Relaxed structures: NaSrLaF6

One point defect at a time was put into NaSrLaF6: F vacancy (next to 8 F, 2 La, 1 Na and 1 Sr); H interstitial. The perfect cell has 27 atoms. Its lattice was held, and the atoms relaxed.

NaSrLaF6 (P3), relaxed in PBEsol:
{"group": "P3", "cell": {"a": 6.179, "c": 3.806}, "sites": [["F", "3d", 0.0746, 0.3799, 0.2631], ["F", "3d", 0.3926, 0.2985, 0.7758], ["La", "1c", "2/3", "1/3", 0.2773], ["Na", "1a", 0, 0, 0.0014], ["Sr", "1b", "1/3", "2/3", 0.7608]]}

A neutral F vacancy (next to 8 F, 2 La, 1 Na and 1 Sr) in NaSrLaF6 (P3), 27-atom cell, spin-polarized, relaxed in PBEsol:
26
Lattice="6.1785 0 3.806 -3.0893 5.3508 3.806 -3.0893 -5.3508 3.806" pbc="T T T"
F 1.416 -1.625 2.8
F -2.115 -0.41 2.806
F 0.727 2.038 2.804
Na 0.011 0.002 3.77
F -3.731 3.251 4.647
F -0.632 -2.116 4.657
Sr -3.086 -1.787 4.722
Sr 3.086 -1.781 4.717
F 2.137 0.508 4.664
F -1.494 1.585 4.653
F 4.679 1.596 4.666
Sr 0.007 3.557 4.721
La -3.082 1.795 6.546
La 0.01 -3.549 6.568
F 3.804 -3.333 6.616
F -4.767 -1.637 6.627
F 1.413 -1.618 6.612
F -2.139 -0.4 6.637
La 3.09 1.775 6.56
F 0.709 2.031 6.617
F 0.948 4.955 6.596
Na -0.002 0.008 7.61
F -0.625 -2.085 8.485
F 2.139 0.501 8.465
F -1.517 1.597 8.469
Na -0.034 -0.011 11.374

A neutral H interstitial in NaSrLaF6 (P3), 27-atom cell, spin-polarized, relaxed in PBEsol:
28
Lattice="6.1785 0 3.806 -3.0893 5.3508 3.806 -3.0893 -5.3508 3.806" pbc="T T T"
F 1.41 -1.66 2.782
F -2.136 -0.416 2.781
F 0.717 2.036 2.781
Na 0.001 -0.007 3.543
Na -3.092 5.335 3.816
F -0.632 -2.138 4.616
F 2.144 0.504 4.618
F -1.527 1.589 4.618
F -0.969 -4.867 4.679
Sr -3.071 -1.806 4.711
Sr 3.08 -1.774 4.711
F 4.681 1.575 4.678
F -3.724 3.247 4.677
Sr -0.021 3.535 4.714
H -0.074 -0.106 5.73
La 0.012 -3.564 6.554
F 3.798 -3.369 6.582
F -4.808 -1.632 6.584
La -3.085 1.748 6.553
La 3.061 1.772 6.553
F 0.998 4.954 6.585
F 1.44 -1.673 6.651
F -2.165 -0.435 6.653
F 0.71 2.057 6.651
Na 0.002 -0.006 7.923
F -0.651 -2.124 8.471
F 2.152 0.479 8.472
F -1.509 1.604 8.472
